Relaxed point defects in Te2MoS4Al2Mg (R3m)

Each is one defect in a periodic cell, named by the atoms that it adds and removes. Nearby atoms may have rearranged, and its site needn't be the most stable one. Unless it was free, the lattice is the bulk crystal's, which may come from another functional.

One S vacancy (Al14Mg7Mo7S27Te14, charge +2), relaxed in r2SCAN+rVV10:
69
Lattice="-7.2721 -6.2978 0 1.818 -9.4467 0 -3.636 -2.0993 19.4599" pbc="T T T"
Te -5.462 -15.729 0.133
Te -3.641 -12.589 0.068
Te -5.456 -9.429 0.074
Te -1.816 -9.441 0.07
Te -3.641 -6.297 0.068
Te 0.01 -6.286 0.068
Te -1.83 -3.13 0.069
Mo -3.638 -10.49 1.833
Mo -1.813 -7.338 1.824
Mo -3.644 -4.2 1.832
Mo -0.01 -4.186 1.83
Mo -5.45 -13.59 1.856
Mo -0.045 -10.507 1.864
Mo -5.423 -7.36 1.863
Te -3.619 -12.569 3.603
Te -5.454 -9.465 3.602
Te -1.847 -9.421 3.599
Te -7.275 -6.282 3.571
Te -3.606 -6.287 3.597
Te -0.016 -6.269 3.594
Te -1.833 -3.163 3.598
Al -7.277 -6.295 6.302
S -5.446 -13.548 6.859
S -0.088 -10.536 6.861
S -5.381 -7.398 6.868
S -3.621 -4.189 6.949
S -7.273 -10.513 6.951
S -3.639 -10.495 6.996
S -1.833 -7.336 6.953
Al -7.288 -12.623 7.907
Al -3.615 -12.609 7.92
Al -5.482 -9.456 7.92
Al -1.822 -9.417 7.921
Al -3.656 -6.267 7.908
Al -1.789 -3.145 7.908
S -7.207 -12.676 10.063
S -3.689 -12.675 10.077
S -1.73 -9.472 10.078
S -5.488 -9.366 10.078
S -3.715 -6.316 10.065
S -1.784 -3.073 10.064
Mg -7.284 -10.518 11.435
Mg -3.635 -10.502 11.41
Mg -1.812 -7.337 11.435
Mg -3.614 -4.214 11.435
Mg -5.441 -13.478 11.673
Mg -9.241 -7.441 11.674
Mg -5.3 -7.447 11.673
S -7.235 -14.71 12.811
S -7.276 -8.382 12.813
S -5.466 -5.281 12.812
S -1.812 -5.255 12.831
S -1.933 -11.633 12.908
S -5.457 -11.416 12.91
S -3.503 -8.462 12.908
Al -7.25 -14.709 14.993
Al -9.074 -11.561 14.996
Al -7.263 -8.409 14.996
Al -5.44 -5.27 14.995
Al -1.826 -11.575 15.07
Al -5.438 -11.536 15.071
Al -3.598 -8.425 15.071
S -9.047 -13.65 15.985
S -5.437 -13.664 15.963
S -7.281 -10.49 15.987
S -9.079 -7.358 15.964
S -5.446 -7.365 15.964
S -3.631 -4.244 15.987
S -3.622 -10.511 16.062

One S vacancy (Al14Mg7Mo7S27Te14, charge -2), loosely relaxed in r2SCAN+rVV10:
69
Lattice="-7.2721 -6.2978 0 1.818 -9.4467 0 -3.636 -2.0993 19.4599" pbc="T T T"
Mo -5.451 -13.652 1.717
Mo -3.644 -10.495 1.714
Mo 0.001 -10.497 1.723
Mo -1.819 -7.351 1.725
Mo -5.446 -7.347 1.719
Mo -3.621 -4.195 1.714
Mo 0 -4.199 1.726
Te -3.619 -12.599 3.477
Te -1.813 -9.455 3.488
Te -5.462 -9.441 3.49
Te -7.269 -6.305 3.484
Te -3.634 -6.281 3.488
Te 0.007 -6.297 3.488
Te -1.811 -3.146 3.495
S -5.445 -13.639 6.957
S -7.256 -10.485 6.965
S -3.629 -10.479 6.959
S 0.016 -10.482 6.968
S -5.45 -7.34 6.963
S -1.803 -7.336 6.957
S -3.626 -4.183 6.954
Al -3.633 -12.581 7.945
Al -3.629 -6.286 7.94
Al -7.261 -12.584 7.957
Al -5.446 -9.434 7.966
Al -1.811 -9.433 7.952
Al -7.261 -6.282 7.968
Al -1.811 -3.138 7.951
S -7.228 -12.595 10.096
S -3.615 -12.583 10.081
S -5.42 -9.422 10.108
S -1.793 -9.436 10.092
S -7.233 -6.281 10.11
S -3.607 -6.289 10.075
S -1.788 -3.137 10.089
Mg -7.233 -10.483 11.533
Mg -3.609 -10.499 11.546
Mg -9.051 -7.336 11.535
Mg -1.792 -7.335 11.53
Mg -3.608 -4.19 11.535
Mg -5.399 -13.633 11.582
Mg -5.405 -7.308 11.576
S -7.244 -14.694 12.887
S -5.439 -11.532 12.913
S -1.784 -11.517 12.867
S -7.235 -8.385 12.889
S -3.602 -8.391 12.899
S -5.39 -5.215 12.909
S -1.762 -5.248 12.854
Al -2.14 -11.793 15.037
Al -2.191 -5.383 15.022
Al -7.245 -14.814 15.068
Al -5.588 -11.6 15.099
Al -7.321 -8.416 15.074
Al -3.711 -8.349 15.082
Al -4.919 -4.925 15.079
S -9.237 -7.497 15.949
S -9.064 -13.78 16.012
S -5.406 -13.719 15.959
S -7.471 -10.539 15.956
S -3.802 -10.443 16.011
S -5.5 -7.246 15.958
Te -7.266 -14.707 19.407
Te -9.105 -11.542 19.405
Te -5.452 -11.548 19.411
Te -7.266 -8.391 19.409
Te -3.638 -8.392 19.417
Te -5.441 -5.239 19.407
Te -3.636 -2.109 19.407

One Mg vacancy (Al14Mg6Mo7S28Te14, charge -2), relaxed in r2SCAN+rVV10:
69
Lattice="-7.2721 -6.2978 0 1.818 -9.4467 0 -3.636 -2.0993 19.4599" pbc="T T T"
Te -5.45 -15.736 -0.001
Te -3.635 -12.598 0.001
Te -5.453 -9.448 0
Te -1.811 -9.44 0.002
Te -3.635 -6.295 0.001
Te 0.011 -6.298 0
Te -1.813 -3.146 -0.001
Mo -5.449 -13.644 1.767
Mo -3.631 -10.496 1.763
Mo 0.004 -10.497 1.762
Mo -5.451 -7.348 1.762
Mo -1.814 -7.342 1.761
Mo -3.63 -4.198 1.765
Mo 0.001 -4.2 1.762
Te -3.63 -12.594 3.53
Te -5.453 -9.445 3.526
Te -1.811 -9.441 3.528
Te -7.268 -6.295 3.528
Te -3.631 -6.298 3.528
Te 0.004 -6.296 3.528
Te -1.812 -3.147 3.531
S -5.465 -13.646 6.941
S -7.259 -10.493 6.95
S -0.013 -10.48 6.943
S -1.812 -7.337 6.941
S -3.642 -4.19 6.908
S -3.645 -10.469 6.955
S -5.475 -7.351 6.951
Al -7.276 -12.586 7.95
Al -3.645 -12.585 7.961
Al -5.464 -9.436 7.985
Al -1.827 -9.431 7.952
Al -7.285 -6.291 7.951
Al -3.647 -6.289 7.957
Al -1.825 -3.142 7.958
S -7.234 -12.607 10.091
S -3.573 -12.638 10.064
S -5.456 -9.443 10.126
S -1.825 -9.406 10.094
S -7.31 -6.323 10.092
S -3.635 -6.226 10.06
S -1.888 -3.187 10.061
Mg -5.357 -13.656 11.479
Mg -3.598 -10.59 11.471
Mg -7.376 -10.485 11.47
Mg -9.152 -7.433 11.48
Mg -5.397 -7.261 11.469
Mg -1.861 -7.255 11.479
S -7.275 -14.698 12.827
S -1.824 -11.62 12.889
S -5.497 -11.533 12.858
S -7.24 -8.371 12.857
S -3.634 -8.438 12.855
S -5.391 -5.21 12.888
S -1.888 -5.205 12.884
Al -7.262 -14.699 14.969
Al -9.081 -11.551 14.987
Al -1.809 -11.55 14.992
Al -5.453 -11.549 14.999
Al -7.26 -8.396 14.998
Al -3.626 -8.409 14.996
Al -5.448 -5.252 14.992
S -9.083 -13.666 15.996
S -5.466 -13.641 16.002
S -7.263 -10.488 16.008
S -3.643 -10.503 16.009
S -5.44 -7.361 16.008
S -9.071 -7.34 15.999
S -3.631 -4.204 16.041

One Mg vacancy (Al14Mg6Mo7S28Te14, charge -1, atomic moments summing to 0.7 μB), relaxed in r2SCAN+rVV10:
69
Lattice="-7.2721 -6.2978 0 1.818 -9.4467 0 -3.636 -2.0993 19.4599" pbc="T T T"
Te -3.63 -12.588 -0.001
Te -5.439 -9.448 -0.002
Te 0.008 -6.297 0
Te -1.82 -3.147 -0.001
Mo -5.445 -13.644 1.764
Mo -3.626 -10.495 1.763
Mo 0.005 -10.495 1.762
Mo -5.451 -7.344 1.761
Mo -1.81 -7.348 1.762
Mo -3.637 -4.199 1.766
Mo 0.006 -4.194 1.762
Te -3.632 -12.586 3.532
Te -5.44 -9.446 3.528
Te -1.811 -9.445 3.532
Te -7.269 -6.293 3.53
Te -3.627 -6.297 3.53
Te 0.008 -6.295 3.528
Te -1.815 -3.145 3.53
S -5.457 -13.654 6.944
S -7.256 -10.501 6.95
S -1.804 -7.351 6.946
S -3.636 -4.196 6.911
S -3.637 -10.485 6.953
S -0.003 -10.49 6.95
S -5.459 -7.351 6.953
Al -7.267 -12.596 7.938
Al -1.822 -9.446 7.942
Al -7.274 -6.298 7.938
Al -3.632 -6.29 7.93
Al -1.82 -3.153 7.934
Al -3.642 -12.594 7.951
Al -5.453 -9.444 7.955
S -3.556 -12.664 10.068
S -7.226 -12.605 10.089
S -5.446 -9.427 10.108
S -1.831 -9.424 10.097
S -7.301 -6.344 10.092
S -3.6 -6.223 10.059
S -1.88 -3.215 10.062
Mg -5.378 -13.655 11.471
Mg -3.628 -10.588 11.456
Mg -7.352 -10.485 11.478
Mg -9.16 -7.439 11.481
Mg -5.391 -7.255 11.468
Mg -1.831 -7.255 11.493
S -7.285 -14.712 12.839
S -1.86 -11.618 12.895
S -5.506 -11.535 12.862
S -3.63 -8.419 12.851
S -7.249 -8.349 12.857
S -5.399 -5.182 12.891
S -1.904 -5.178 12.88
Al -7.276 -14.696 14.991
Al -1.825 -11.55 15.024
Al -9.088 -11.545 14.996
Al -5.462 -11.543 15.013
Al -7.273 -8.395 15.011
Al -3.635 -8.395 15.005
Al -5.456 -5.241 15.019
S -9.092 -13.655 15.994
S -5.475 -13.638 16.001
S -7.273 -10.485 16.005
S -3.654 -10.488 16.006
S -5.454 -7.353 16
S -9.086 -7.339 15.998
S -3.639 -4.199 16.042
Te -9.09 -17.835 19.457
Te -5.45 -11.544 19.456
Te -7.263 -8.392 19.458

One Al vacancy (Al13Mg7Mo7S28Te14, charge -3), loosely relaxed in r2SCAN+rVV10:
69
Lattice="-7.2721 -6.2978 0 1.818 -9.4467 0 -3.636 -2.0993 19.4599" pbc="T T T"
Mo -5.437 -13.645 1.587
Mo -3.63 -10.491 1.586
Mo 0.009 -10.488 1.605
Mo -5.451 -7.336 1.58
Mo -1.814 -7.341 1.576
Mo -3.628 -4.207 1.583
Mo 0.004 -4.199 1.584
Te -3.625 -12.586 3.348
Te -5.443 -9.433 3.346
Te -3.632 -6.302 3.349
Te 0.005 -6.305 3.346
Te -1.819 -9.433 3.355
Te -7.258 -6.288 3.358
Te -1.814 -3.147 3.353
S -5.472 -13.626 7
S -7.283 -10.493 6.987
S -3.634 -10.488 7.001
S -0.016 -10.487 6.987
S -5.461 -7.337 6.988
S -1.829 -7.338 7.027
S -3.657 -4.202 6.998
Al -7.286 -12.58 8.032
Al -3.651 -12.587 8.007
Al -5.468 -9.437 7.993
Al -1.826 -9.44 8.031
Al -7.287 -6.289 7.991
Al -3.655 -6.292 8.032
Al -1.833 -3.142 7.99
S -3.643 -12.597 10.141
S -5.444 -9.456 10.115
S -7.281 -6.284 10.114
S -1.838 -3.165 10.113
S -7.281 -12.551 10.162
S -1.782 -9.466 10.161
S -3.681 -6.327 10.161
Mg -5.47 -13.66 11.597
Mg -3.645 -10.484 11.597
Mg -1.823 -7.349 11.592
Mg -3.627 -4.206 11.595
Mg -7.276 -10.37 11.7
Mg -8.985 -7.417 11.694
Mg -5.571 -7.413 11.7
S -7.285 -14.695 12.932
S -5.458 -11.57 12.923
S -1.84 -11.541 12.922
S -3.631 -8.395 12.935
S -1.823 -5.26 12.935
S -5.44 -5.241 12.924
S -7.278 -8.398 13.019
Al -7.264 -14.8 15.117
Al -8.994 -11.501 15.12
Al -5.546 -11.53 15.107
Al -1.75 -11.479 15.105
Al -3.711 -8.351 15.121
Al -5.414 -5.346 15.107
S -5.426 -13.684 15.993
S -9.079 -13.65 15.982
S -3.678 -10.507 15.994
S -3.613 -4.164 15.989
S -7.26 -10.584 16.134
S -9.173 -7.312 16.136
S -5.359 -7.293 16.145
Te -7.262 -14.688 19.279
Te -5.442 -11.551 19.283
Te -9.08 -11.538 19.28
Te -1.818 -11.54 19.279
Te -7.273 -8.397 19.257
Te -3.616 -8.402 19.279
Te -5.453 -5.23 19.286

One Al vacancy (Al13Mg7Mo7S28Te14, charge -2, atomic moments summing to 0.7 μB), relaxed in r2SCAN+rVV10:
69
Lattice="-7.2721 -6.2978 0 1.818 -9.4467 0 -3.636 -2.0993 19.4599" pbc="T T T"
Mo -5.447 -13.642 1.646
Mo -3.637 -10.493 1.649
Mo -5.443 -7.343 1.644
Mo -1.819 -7.345 1.641
Mo -3.629 -4.199 1.643
Mo 0.008 -4.197 1.647
Mo 0.009 -10.492 1.663
Te -3.622 -12.592 3.408
Te -5.45 -9.437 3.411
Te -1.819 -9.438 3.413
Te -7.254 -6.293 3.417
Te -3.631 -6.287 3.407
Te 0.002 -6.297 3.405
Te -1.813 -3.155 3.414
S -5.456 -13.648 6.986
S -7.276 -10.502 6.964
S -3.625 -10.509 6.97
S -0.003 -10.495 6.971
S -5.454 -7.341 6.97
S -1.821 -7.35 6.982
S -3.642 -4.202 6.979
Al -5.453 -9.449 7.935
Al -7.279 -12.598 7.982
Al -3.641 -12.6 7.991
Al -1.823 -9.447 7.989
Al -7.279 -6.304 7.977
Al -3.637 -6.296 7.986
Al -1.821 -3.147 7.963
S -7.271 -12.589 10.12
S -3.637 -12.607 10.132
S -5.41 -9.475 10.072
S -1.798 -9.449 10.127
S -7.275 -6.307 10.117
S -3.641 -6.318 10.126
S -1.832 -3.17 10.101
Mg -7.229 -10.419 11.525
Mg -5.495 -7.439 11.549
Mg -5.47 -13.646 11.584
Mg -3.614 -10.489 11.589
Mg -9.066 -7.399 11.606
Mg -1.806 -7.331 11.582
Mg -3.656 -4.232 11.58
S -7.279 -14.71 12.918
S -1.844 -11.575 12.917
S -5.469 -11.523 12.904
S -3.636 -8.371 12.913
S -5.499 -5.329 12.915
S -1.771 -5.163 12.912
S -7.31 -8.368 13.016
Al -7.28 -14.783 15.122
Al -9.008 -11.472 15.127
Al -5.56 -11.507 15.107
Al -1.767 -11.465 15.115
Al -3.725 -8.337 15.118
Al -5.436 -5.347 15.125
S -5.44 -13.66 15.977
S -9.096 -13.623 15.958
S -3.689 -10.491 15.981
S -3.638 -4.157 15.978
S -7.274 -10.535 16.099
S -9.174 -7.302 16.109
S -5.397 -7.308 16.117
Te -7.26 -14.687 19.338
Te -9.087 -11.538 19.334
Te -5.448 -11.55 19.342
Te -7.272 -8.386 19.319
Te -3.632 -8.392 19.334
Te -5.447 -5.24 19.345
Te -3.629 -2.102 19.343

One Mo vacancy (Al14Mg7Mo6S28Te14, charge -2), loosely relaxed in r2SCAN+rVV10:
69
Lattice="-7.2721 -6.2978 0 1.818 -9.4467 0 -3.636 -2.0993 19.4599" pbc="T T T"
Te -3.585 -6.369 0.05
Te -3.632 -12.606 0.268
Te -1.818 -3.209 0.273
Mo -1.752 -7.548 1.743
Mo -5.568 -7.423 1.742
Mo 0.271 -4.218 1.732
Mo -5.638 -13.666 1.781
Mo -3.736 -10.328 1.778
Mo 0.142 -10.288 1.765
Te -1.874 -3.206 3.152
Te -3.624 -6.264 3.322
Te -0.092 -6.279 3.53
Te -3.883 -12.438 3.637
Te -1.803 -9.545 3.565
Te -5.446 -9.378 3.63
Te -7.189 -6.247 3.603
S -5.471 -13.638 6.965
S -7.283 -10.481 6.969
S -3.642 -10.471 6.969
S -0.008 -10.491 6.97
S -5.464 -7.33 6.967
S -1.825 -7.338 6.956
S -3.637 -4.182 6.95
Al -7.285 -12.588 7.921
Al -3.649 -12.579 7.898
Al -5.463 -9.427 7.924
Al -1.83 -9.43 7.927
Al -7.285 -6.284 7.929
Al -3.643 -6.283 7.909
Al -1.831 -3.14 7.932
S -7.278 -12.592 10.086
S -3.637 -12.597 10.067
S -5.457 -9.449 10.089
S -1.813 -9.446 10.092
S -7.275 -6.302 10.092
S -3.636 -6.299 10.076
S -1.819 -3.147 10.095
Mg -5.455 -13.646 11.468
Mg -7.273 -10.498 11.487
Mg -3.633 -10.503 11.472
Mg -5.452 -7.352 11.475
Mg -9.088 -7.348 11.492
Mg -1.819 -7.349 11.48
Mg -3.639 -4.201 11.47
S -7.269 -14.695 12.88
S -5.449 -11.554 12.867
S -1.818 -11.554 12.875
S -7.267 -8.401 12.88
S -3.634 -8.404 12.873
S -5.453 -5.251 12.86
S -1.822 -5.253 12.874
Al -7.262 -14.717 15.045
Al -9.078 -11.57 15.039
Al -5.445 -11.571 15.032
Al -1.806 -11.561 15.039
Al -7.261 -8.418 15.045
Al -3.625 -8.41 15.038
Al -5.445 -5.267 15.022
S -9.082 -13.666 16.006
S -5.441 -13.67 15.996
S -7.26 -10.521 15.988
S -3.632 -10.515 15.988
S -9.08 -7.368 16.002
S -5.446 -7.357 15.995
S -3.633 -4.22 15.992
Te -9.039 -11.474 19.331
Te -9.021 -17.785 19.388
Te -5.433 -11.678 19.433
Te -3.711 -8.418 19.44

One Mo vacancy (Al14Mg7Mo6S28Te14, charge -1, atomic moments summing to 0.9 μB), loosely relaxed in r2SCAN+rVV10:
69
Lattice="-7.2721 -6.2978 0 1.818 -9.4467 0 -3.636 -2.0993 19.4599" pbc="T T T"
Te -3.62 -12.624 0.25
Te -3.693 -6.194 0.312
Te -1.841 -3.183 0.34
Mo -5.676 -13.644 1.769
Mo -3.681 -10.3 1.766
Mo 0.059 -10.289 1.764
Mo -5.621 -7.559 1.764
Mo -1.71 -7.456 1.763
Mo 0.261 -4.276 1.765
Te -3.691 -6.209 3.235
Te -1.832 -3.18 3.202
Te -3.63 -12.615 3.293
Te -1.812 -9.463 3.581
Te -7.245 -6.258 3.573
Te -0.057 -6.288 3.607
Te -5.419 -9.47 3.662
S -5.459 -13.633 6.961
S -7.285 -10.483 6.964
S -3.639 -10.497 6.967
S -0.004 -10.495 6.958
S -5.45 -7.336 6.962
S -1.829 -7.339 6.961
S -3.638 -4.19 6.956
Al -7.283 -12.586 7.923
Al -3.641 -12.592 7.93
Al -5.46 -9.438 7.924
Al -1.825 -9.441 7.925
Al -7.278 -6.289 7.919
Al -3.641 -6.285 7.932
Al -1.83 -3.14 7.936
S -7.275 -12.598 10.083
S -3.635 -12.599 10.089
S -5.454 -9.451 10.084
S -1.819 -9.449 10.085
S -7.273 -6.301 10.079
S -3.635 -6.298 10.09
S -1.82 -3.151 10.093
Mg -5.455 -13.649 11.472
Mg -7.271 -10.502 11.479
Mg -3.636 -10.5 11.48
Mg -5.454 -7.351 11.472
Mg -1.818 -7.351 11.48
Mg -9.091 -7.349 11.476
Mg -3.635 -4.201 11.484
S -7.269 -14.7 12.868
S -5.453 -11.552 12.873
S -1.816 -11.55 12.875
S -7.269 -8.401 12.863
S -3.636 -8.401 12.873
S -5.455 -5.253 12.866
S -1.816 -5.253 12.877
Al -7.258 -14.713 15.027
Al -9.081 -11.562 15.036
Al -5.445 -11.562 15.033
Al -1.808 -11.561 15.034
Al -7.262 -8.408 15.02
Al -3.628 -8.412 15.032
Al -5.452 -5.264 15.022
S -9.078 -13.666 15.993
S -5.447 -13.662 16.002
S -7.264 -10.501 15.993
S -3.629 -10.511 15.995
S -9.078 -7.363 15.995
S -5.452 -7.358 15.995
S -3.638 -4.218 15.997
Te -9.045 -11.576 19.331
Te -9.069 -17.799 19.418
Te -5.447 -11.563 19.405
Te -3.688 -8.388 19.387

One interstitial S atom (Al14Mg7Mo7S29Te14, charge -2), loosely relaxed in r2SCAN+rVV10:
71
Lattice="-7.2721 -6.2978 0 1.818 -9.4467 0 -3.636 -2.0993 19.4599" pbc="T T T"
Mo -5.443 -13.635 1.722
Mo -3.633 -10.498 1.721
Mo 0.01 -10.498 1.704
Mo -5.439 -7.35 1.72
Mo -1.808 -7.334 1.72
Mo -3.635 -4.198 1.718
Mo 0.017 -4.2 1.721
Te -3.625 -12.59 3.483
Te -5.443 -9.441 3.482
Te -1.803 -9.44 3.474
Te -7.265 -6.297 3.473
Te -3.624 -6.289 3.481
Te 0.012 -6.293 3.481
Te -1.805 -3.141 3.472
S -5.437 -13.648 6.947
S -7.285 -10.486 6.942
S -3.665 -10.512 6.943
S 0.004 -10.491 6.944
S -5.463 -7.348 6.947
S -1.828 -7.344 6.943
S -3.65 -4.166 6.944
Al -7.267 -12.594 7.915
Al -1.841 -9.458 7.911
Al -3.65 -6.272 7.916
Al -3.647 -12.59 7.991
Al -5.471 -9.448 7.952
Al -7.274 -6.293 7.957
Al -1.83 -3.136 7.952
S -7.206 -12.6 10.044
S -1.857 -9.509 10.04
S -3.668 -6.24 10.047
S -3.639 -12.606 10.133
S -5.426 -9.423 10.089
S -7.313 -6.292 10.095
S -1.809 -3.192 10.089
Mg -1.817 -7.351 11.341
Mg -7.175 -10.501 11.516
Mg -9.145 -7.439 11.515
Mg -5.501 -7.269 11.513
Mg -5.433 -13.648 11.641
Mg -3.642 -10.528 11.634
Mg -3.649 -4.186 11.635
S -7.369 -14.777 12.72
S -3.653 -8.289 12.714
S -1.708 -5.293 12.728
S -7.27 -8.398 12.893
S -5.431 -11.567 13.002
S -1.844 -11.57 13.003
S -5.447 -5.224 13.017
Al -7.567 -14.965 14.87
Al -8.702 -11.633 14.876
Al -3.731 -8.019 14.861
Al -7.273 -8.393 15.072
Al -1.984 -11.72 15.257
Al -5.208 -11.618 15.252
Al -5.528 -5.013 15.262
S -5.932 -13.864 15.776
S -3.58 -9.996 15.752
S -3.189 -4.45 15.801
S -9.103 -13.627 15.88
S -7.088 -10.492 16.015
S -9.169 -7.488 16.013
S -5.538 -7.202 16.014
S -3.643 -12.611 16.656
Te -7.268 -14.692 19.399
Te -9.08 -11.544 19.4
Te -5.455 -11.532 19.421
Te -10.884 -8.382 19.419
Te -7.263 -8.393 19.409
Te -3.624 -8.391 19.401
Te -5.443 -5.262 19.416

One interstitial Te atom (Al14Mg7Mo7S28Te15, charge -2), relaxed in r2SCAN+rVV10:
71
Lattice="-7.2721 -6.2978 0 1.818 -9.4467 0 -3.636 -2.0993 19.4599" pbc="T T T"
Mo -3.673 -10.513 1.519
Mo -5.396 -7.344 1.51
Mo -0.005 -4.137 1.514
Mo -5.446 -13.637 1.557
Mo -0.012 -10.48 1.558
Mo -1.82 -7.324 1.558
Mo -3.637 -4.19 1.581
Te -3.649 -12.588 3.346
Te -5.451 -9.427 3.308
Te -1.871 -9.447 3.291
Te -7.218 -6.323 3.283
Te -3.623 -6.293 3.347
Te -0.002 -6.213 3.281
Te -1.811 -3.116 3.338
Te 0.025 -8.376 5.758
S -7.207 -10.609 7.006
S -3.576 -10.415 7.008
S -5.587 -7.365 7.009
S -3.616 -4.215 7.157
S -5.032 -13.475 7.345
S -2.208 -7.139 7.3
S -1.864 -1.489 7.335
Al -7.223 -12.787 7.784
Al -1.707 -9.331 7.817
Al -7.451 -6.264 7.811
Al -5.451 -9.464 7.96
Al -3.359 -12.366 8.193
Al -3.99 -6.22 8.179
Al -1.725 -3.498 8.191
S -7.278 -12.625 10.032
S -5.454 -9.457 10.135
S -1.805 -9.44 10.059
S -7.292 -6.3 10.056
S -3.537 -12.526 10.334
S -3.746 -6.256 10.321
S -1.806 -3.268 10.331
Mg -5.475 -13.656 11.401
Mg -1.807 -7.364 11.409
Mg -9.085 -7.333 11.42
Mg -7.226 -10.582 11.519
Mg -3.593 -10.42 11.534
Mg -5.545 -7.357 11.524
Mg -3.638 -4.205 11.708
S -7.272 -14.695 12.879
S -5.42 -11.562 12.919
S -7.297 -8.432 12.926
S -3.646 -8.364 12.926
S -1.782 -11.493 12.98
S -5.524 -5.255 12.973
S -1.785 -5.313 12.973
Al -7.262 -14.7 15.016
Al -9.075 -11.569 15.099
Al -5.452 -11.55 15.052
Al -1.795 -11.537 15.105
Al -7.255 -8.396 15.058
Al -3.624 -8.409 15.059
Al -5.464 -5.249 15.098
S -9.075 -13.679 16.043
S -5.476 -13.64 16.043
S -7.259 -10.493 16.042
S -3.641 -10.501 16.044
S -5.44 -7.358 16.047
S -9.059 -7.331 16.045
S -3.63 -4.204 16.047
Te -9.093 -11.529 19.215
Te -7.23 -8.363 19.249
Te -7.262 -14.712 19.262
Te -5.462 -11.527 19.265
Te -1.814 -11.546 19.264
Te -3.638 -8.376 19.263
Te -5.485 -5.213 19.258

One interstitial Te atom (Al14Mg7Mo7S28Te15, charge -1, atomic moments summing to 0.7 μB), loosely relaxed in r2SCAN+rVV10:
71
Lattice="-7.2721 -6.2978 0 1.818 -9.4467 0 -3.636 -2.0993 19.4599" pbc="T T T"
Mo 0.128 -3.881 1.438
Mo -5.299 -13.412 1.502
Mo -3.537 -10.312 1.492
Mo 0.133 -10.267 1.531
Mo -5.24 -7.146 1.468
Mo -1.688 -7.087 1.511
Mo -3.5 -3.984 1.547
Te -7.051 -6.098 3.219
Te 0.148 -5.944 3.182
Te -3.516 -12.388 3.308
Te -5.319 -9.216 3.263
Te -1.707 -9.208 3.26
Te -3.483 -6.083 3.311
Te -1.671 -2.901 3.3
Te 0.141 -8.083 5.485
S -7.367 -10.692 7.011
S -5.676 -7.539 7.041
S -3.73 -10.666 7.061
S -3.684 -4.381 7.116
S -2.254 -7.497 7.237
S -2.01 -1.355 7.227
S -5.223 -13.773 7.407
Al -7.394 -12.89 7.798
Al -5.584 -9.646 8.004
Al -7.459 -6.49 8.024
Al -1.986 -9.59 8.072
Al -3.987 -6.436 8.144
Al -1.869 -3.439 8.122
Al -3.493 -12.646 8.189
S -7.373 -12.742 10.027
S -5.517 -9.566 10.162
S -1.895 -9.576 10.227
S -7.368 -6.449 10.196
S -3.644 -12.653 10.322
S -3.788 -6.372 10.28
S -1.887 -3.312 10.266
Mg -5.56 -13.752 11.467
Mg -7.319 -10.664 11.504
Mg -1.879 -7.44 11.493
Mg -3.7 -10.562 11.619
Mg -9.154 -7.47 11.573
Mg -5.561 -7.466 11.587
Mg -3.705 -4.303 11.675
S -7.338 -14.782 12.916
S -5.521 -11.659 12.927
S -7.337 -8.54 12.95
S -1.868 -11.625 13.005
S -3.693 -8.465 12.955
S -1.853 -5.372 12.953
S -5.567 -5.344 12.969
Al -7.248 -14.716 15.054
Al -9.064 -11.581 15.09
Al -5.441 -11.571 15.066
Al -1.791 -11.567 15.137
Al -7.247 -8.422 15.082
Al -3.616 -8.423 15.092
Al -5.446 -5.271 15.097
S -9.062 -13.68 16.043
S -5.449 -13.658 16.042
S -7.248 -10.52 16.042
S -5.434 -7.37 16.049
S -3.633 -10.52 16.05
S -9.052 -7.354 16.05
S -3.614 -4.235 16.053
Te -8.947 -17.639 19.231
Te -7.122 -14.504 19.217
Te -8.935 -11.325 19.163
Te -5.329 -11.32 19.248
Te -3.498 -8.153 19.216
Te -7.107 -8.149 19.205
Te -5.372 -4.985 19.212

One interstitial Mg atom (Al14Mg8Mo7S28Te14, charge +1, atomic moments summing to 1 μB), relaxed in r2SCAN+rVV10:
71
Lattice="-7.2721 -6.2978 0 1.818 -9.4467 0 -3.636 -2.0993 19.4599" pbc="T T T"
Te -3.656 -12.583 0.044
Te -5.492 -9.451 0.016
Te -3.601 -6.342 0.031
Te 0.006 -6.285 0.044
Te -1.844 -9.45 0.134
Te -7.14 -6.251 0.055
Te -1.862 -3.192 0.128
Mo -5.455 -13.619 1.808
Mo -3.758 -10.508 1.815
Mo 0.141 -10.446 1.815
Mo -5.39 -7.386 1.813
Mo -1.79 -7.301 1.819
Mo -3.731 -4.287 1.816
Mo 0.022 -4.199 1.811
Te -1.804 -9.48 3.526
Te -1.858 -3.145 3.534
Te -3.656 -12.588 3.591
Te -5.493 -9.448 3.617
Te -7.192 -6.279 3.588
Te -3.606 -6.341 3.609
Te 0.009 -6.282 3.589
S -5.469 -13.639 6.948
S -7.276 -10.495 6.949
S -3.636 -10.485 6.946
S -0.008 -10.492 6.943
S -1.822 -7.343 6.947
S -3.638 -4.202 6.944
S -5.456 -7.34 6.952
Al -7.286 -12.59 7.922
Al -3.643 -12.59 7.891
Al -5.461 -9.44 7.909
Al -1.822 -9.438 7.917
Al -7.284 -6.293 7.907
Al -3.639 -6.296 7.921
Al -1.825 -3.144 7.905
S -3.638 -12.597 10.048
S -7.293 -12.596 10.083
S -5.463 -9.45 10.069
S -1.809 -9.432 10.08
S -7.269 -6.305 10.067
S -3.629 -6.315 10.082
S -1.817 -3.143 10.066
Mg -5.46 -13.649 11.4
Mg -7.29 -10.492 11.436
Mg -3.634 -10.491 11.399
Mg -5.451 -7.366 11.436
Mg -9.077 -7.337 11.436
Mg -3.632 -4.204 11.4
Mg -1.819 -7.349 11.477
S -5.452 -11.549 12.797
S -1.818 -11.548 12.798
S -5.454 -5.25 12.8
S -7.253 -14.684 12.899
S -7.271 -8.399 12.864
S -3.634 -8.421 12.898
S -1.839 -5.24 12.899
Al -5.483 -11.532 14.919
Al -1.769 -11.533 14.92
Al -5.447 -5.299 14.922
Al -7.303 -14.726 15.038
Al -9.037 -11.576 15.037
Al -7.261 -8.406 15.005
Al -3.629 -8.354 15.037
S -5.4 -13.623 15.958
S -3.63 -10.557 15.953
S -7.244 -10.504 16.007
S -9.092 -7.371 16.006
S -5.457 -7.337 16.009
S -3.678 -4.178 15.955
S -9.084 -13.651 16.054
Mg -3.625 -12.586 17.77
